Relaxed structures from a DFT study of these cases:
- Si in place of one Ni atom 0.2 Å below the Al/Ni-terminated NiAl(110) surface
- Si in place of one Ni atom 2.1 Å below the Al/Ni-terminated NiAl(110) surface
- Si in place of one Ni atom 4.2 Å below the Al/Ni-terminated NiAl(110) surface

They can include metastable forms, forms that only their symmetry keeps from distorting, and reference structures, such as a clean host or a free molecule. Many lattices were held, and may come from another functional. Learned potentials proposed many of the starting structures, and made any amorphous part.

A slab (36 Al, 35 Ni and 1 Si atoms), relaxed in rev-vdW-DF2 with the first 24 atoms held:
72
Lattice="8.6358 0 0 -2.8786 8.1419 0 0 0 23.7" pbc="T T F"
Ni 0 0 5.5
Al 6.237 0.678 5.5
Ni 3.838 1.357 5.5
Al 1.439 2.035 5.5
Ni -0.96 2.714 5.5
Al 5.277 3.392 5.5
Ni 2.879 4.071 5.5
Al 0.48 4.75 5.5
Ni -1.919 5.428 5.5
Al 4.318 6.106 5.5
Ni 1.919 6.785 5.5
Al -0.48 7.463 5.5
Al 4.318 0 7.535
Ni 1.919 0.678 7.535
Al -0.48 1.357 7.535
Ni 5.757 2.035 7.535
Al 3.358 2.714 7.535
Ni 0.959 3.392 7.535
Al -1.439 4.071 7.535
Ni 4.798 4.75 7.535
Al 2.399 5.428 7.535
Ni 0 6.106 7.535
Al -2.399 6.785 7.535
Ni 3.838 7.463 7.535
Ni 8.628 0.001 9.573
Al 6.235 0.679 9.559
Ni 3.837 1.358 9.563
Al 1.439 2.036 9.574
Ni -0.96 2.712 9.562
Al 5.279 3.391 9.559
Ni 2.886 4.071 9.574
Al 0.483 4.743 9.572
Ni -1.913 5.428 9.562
Al 4.318 6.107 9.557
Ni 1.912 6.784 9.562
Al -0.483 7.469 9.572
Al 4.315 0.005 11.597
Ni 1.909 0.691 11.623
Al -0.474 1.363 11.616
Ni 5.757 2.035 11.581
Al 3.352 2.707 11.616
Ni 0.969 3.38 11.625
Al -1.436 4.065 11.596
Ni 4.78 4.743 11.576
Al 2.397 5.427 11.604
Ni 0 6.106 11.596
Al -2.398 6.786 11.602
Ni 3.855 7.47 11.576
Al 6.256 0.701 13.605
Al 5.259 3.371 13.604
Al 0.475 4.785 13.627
Ni 6.696 5.405 13.595
Al 4.317 6.107 13.615
Ni 1.937 6.809 13.6
Al -0.475 7.429 13.624
Ni 0.027 0.001 13.66
Ni 3.817 1.326 13.651
Al 1.44 2.035 13.712
Ni -0.936 2.745 13.651
Ni 2.853 4.071 13.662
Ni 4.804 4.692 15.533
Ni 3.835 7.522 15.533
Ni 1.966 0.539 15.608
Ni 5.761 2.039 15.56
Ni 0.921 3.525 15.607
Al 2.518 5.469 15.746
Al 6.119 6.745 15.745
Al 4.411 0.053 15.771
Al -0.443 1.377 15.778
Al 3.326 2.694 15.778
Al 7.113 4.026 15.767
Si 0.002 6.116 16.01

A slab (36 Al, 35 Ni and 1 Si atoms), relaxed in rev-vdW-DF2 with the first 24 atoms held:
72
Lattice="8.6358 0 0 -2.8786 8.1419 0 0 0 23.7" pbc="T T F"
Ni 0 0 5.5
Al 6.237 0.678 5.5
Ni 3.838 1.357 5.5
Al 1.439 2.035 5.5
Ni -0.96 2.714 5.5
Al 5.277 3.392 5.5
Ni 2.879 4.071 5.5
Al 0.48 4.75 5.5
Ni -1.919 5.428 5.5
Al 4.318 6.106 5.5
Ni 1.919 6.785 5.5
Al -0.48 7.463 5.5
Al 4.318 0 7.535
Ni 1.919 0.678 7.535
Al -0.48 1.357 7.535
Ni 5.757 2.035 7.535
Al 3.358 2.714 7.535
Ni 0.959 3.392 7.535
Al -1.439 4.071 7.535
Ni 4.798 4.75 7.535
Al 2.399 5.428 7.535
Ni 0 6.106 7.535
Al -2.399 6.785 7.535
Ni 3.838 7.463 7.535
Al 6.234 0.672 9.57
Ni 3.841 1.352 9.561
Al 1.439 2.03 9.559
Ni 7.673 2.711 9.558
Al 5.277 3.389 9.558
Ni 2.876 4.076 9.59
Al 0.481 4.755 9.564
Ni -1.916 5.432 9.558
Al 4.315 6.113 9.563
Ni 1.919 6.785 9.572
Al -0.474 7.463 9.569
Ni -2.878 8.139 9.561
Ni 4.85 4.771 11.55
Al 4.312 0.016 11.63
Ni 1.925 0.685 11.592
Al 8.138 1.335 11.593
Ni 5.745 2.035 11.595
Al 3.356 2.729 11.601
Ni 0.91 3.367 11.555
Al -1.431 4.075 11.59
Al 2.404 5.398 11.637
Ni 0.028 6.113 11.616
Al -2.388 6.797 11.595
Ni 3.816 7.444 11.618
Al 6.215 0.686 13.647
Al 1.379 1.947 13.62
Ni -0.918 2.7 13.618
Al 5.387 3.38 13.615
Al 0.436 4.763 13.637
Ni 6.688 5.448 13.618
Al 4.318 6.125 13.638
Ni 1.911 6.787 13.636
Al -0.473 7.479 13.645
Ni 5.738 8.116 13.642
Ni 3.8 1.472 13.672
Si 2.915 3.951 13.987
Ni 1.089 3.398 15.535
Ni 4.684 4.667 15.54
Ni 1.907 0.658 15.6
Ni 5.776 2.042 15.592
Ni -0.026 6.116 15.572
Ni 3.828 7.473 15.574
Al 4.314 0.001 15.758
Al -0.473 1.365 15.778
Al -1.428 4.069 15.753
Al 6.208 6.753 15.772
Al 2.348 5.541 16.011
Al 3.405 2.564 16.15

A slab (36 Al, 35 Ni and 1 Si atoms), relaxed in rev-vdW-DF2 with the first 24 atoms held:
72
Lattice="8.6358 0 0 -2.8786 8.1419 0 0 0 23.7" pbc="T T F"
Ni 0 0 5.5
Al 6.237 0.678 5.5
Ni 3.838 1.357 5.5
Al 1.439 2.035 5.5
Ni -0.96 2.714 5.5
Al 5.277 3.392 5.5
Ni 2.879 4.071 5.5
Al 0.48 4.75 5.5
Ni -1.919 5.428 5.5
Al 4.318 6.106 5.5
Ni 1.919 6.785 5.5
Al -0.48 7.463 5.5
Al 4.318 0 7.535
Ni 1.919 0.678 7.535
Al -0.48 1.357 7.535
Ni 5.757 2.035 7.535
Al 3.358 2.714 7.535
Ni 0.959 3.392 7.535
Al -1.439 4.071 7.535
Ni 4.798 4.75 7.535
Al 2.399 5.428 7.535
Ni 0 6.106 7.535
Al -2.399 6.785 7.535
Ni 3.838 7.463 7.535
Al 5.285 3.378 9.546
Al 4.31 6.121 9.547
Al 6.237 0.679 9.605
Ni 3.848 1.361 9.565
Al 1.431 2.027 9.565
Ni 7.668 2.711 9.573
Ni 2.866 4.064 9.559
Al 0.48 4.749 9.563
Ni -1.905 5.435 9.557
Ni 1.927 6.788 9.572
Al -0.473 7.472 9.565
Ni 5.746 8.137 9.567
Al 4.329 0.005 11.615
Ni 1.917 0.677 11.617
Al 8.142 1.352 11.615
Al 3.331 2.64 11.601
Ni 1.005 3.377 11.609
Al -1.351 4.042 11.601
Al 2.308 5.458 11.601
Ni -0.048 6.121 11.609
Al -2.376 6.855 11.602
Ni 5.749 2.084 11.657
Ni 3.843 7.418 11.656
Si 4.795 4.746 11.753
Ni -0.005 0.019 13.646
Ni 3.843 1.338 13.647
Ni -0.946 2.704 13.641
Ni 2.954 4.101 13.562
Ni 6.643 5.397 13.566
Ni 1.905 6.795 13.641
Al 6.236 0.678 13.69
Al 1.455 2.049 13.666
Al 0.48 4.749 13.657
Al -0.496 7.449 13.666
Al 5.308 3.307 13.818
Al 4.288 6.192 13.816
Ni 1.919 0.678 15.582
Ni 0.952 3.403 15.588
Ni 4.798 4.75 15.638
Ni 0.008 6.095 15.587
Ni 5.777 1.972 15.697
Ni 3.818 7.525 15.696
Al -0.454 1.366 15.821
Al 3.345 2.718 15.799
Al -1.438 4.077 15.801
Al 2.398 5.419 15.799
Al -2.385 6.78 15.8
Al 1.413 8.131 15.821
